Crystal record: RbAgF5 (C2/m)

RbAgF5 was built from FrAgF5 (C2/m; itself a constructed crystal) by replacing Fr by Rb.

Method
The geometry is from r2SCAN (our DFT code, 500 eV cutoff) under symmetry constraints. Values from the hybrid HSE06 (our DFT code) and PBEsol (our DFT code) follow a separate relaxation.

Computing times, on virtual CPUs of a shared AMD EPYC server
Method | k-points | One run
r2SCAN (our DFT code) | 11×11×7 | 1.9 min on 1 CPU
PBEsol (our DFT code) | 11×11×7 | 1.7 min on 1 CPU
r2SCAN+D3(BJ) (our DFT code) | 11×11×7 | 93 s on 1 CPU
HSE06 (our DFT code) | 9×9×6 | 2.1 min on 8 CPUs
One run is the wall time to compute the 7-atom cell from scratch, at fixed geometry with those k-points, plus any analysis of its bands, orbitals and charges, which differs between methods.

The cell's proportions changed by 29% as it relaxed. HSE06 tends to make a metal's bands too wide and its moments too large, so a GGA is often nearer to measurement. The density of states is a broadened average over interpolated bands, and can be 20% or more from the value at the Fermi level itself.

Structure
data_RbAgF5
_symmetry_space_group_name_H-M 'C2/m'
_symmetry_Int_Tables_number 12
_cell_length_a 9.278
_cell_length_b 4.183
_cell_length_c 6.257
_cell_angle_alpha 90
_cell_angle_beta 113.41
_cell_angle_gamma 90
loop_
_atom_site_label
_atom_site_fract_x
_atom_site_fract_y
_atom_site_fract_z
F1 0 0 0.5
F2 0.6437 0 0.3505
F3 0.339 0 0.1911
Ag1 0 0.5 0.5
Rb1 0 0 0

Properties
Formation energy (eV/atom): r2SCAN gives −1.689, HSE06 gives −1.430, PBEsol gives −1.540
Volume per atom (Å³): r2SCAN gives 15.92, HSE06 gives 17.50, PBEsol gives 16.46
Bulk modulus (GPa): PBEsol gives 19
Density of states at E_F (states/eV per atom): r2SCAN gives 0.07, HSE06 gives 0.06, PBEsol gives 0.07
Shear modulus (GPa): PBEsol gives 11
Debye temperature from elasticity (K): PBEsol gives 215

It has no band gap in r2SCAN, and the states at the Fermi level are mainly F p and Ag d. It has none in HSE06 either. In VASP, PBEsol gives a volume per atom of 16.12 Å³ (while in our DFT code it gives 16.46 Å³).

Stability
At 0 K, r2SCAN finds no imaginary vibration at the zone centre.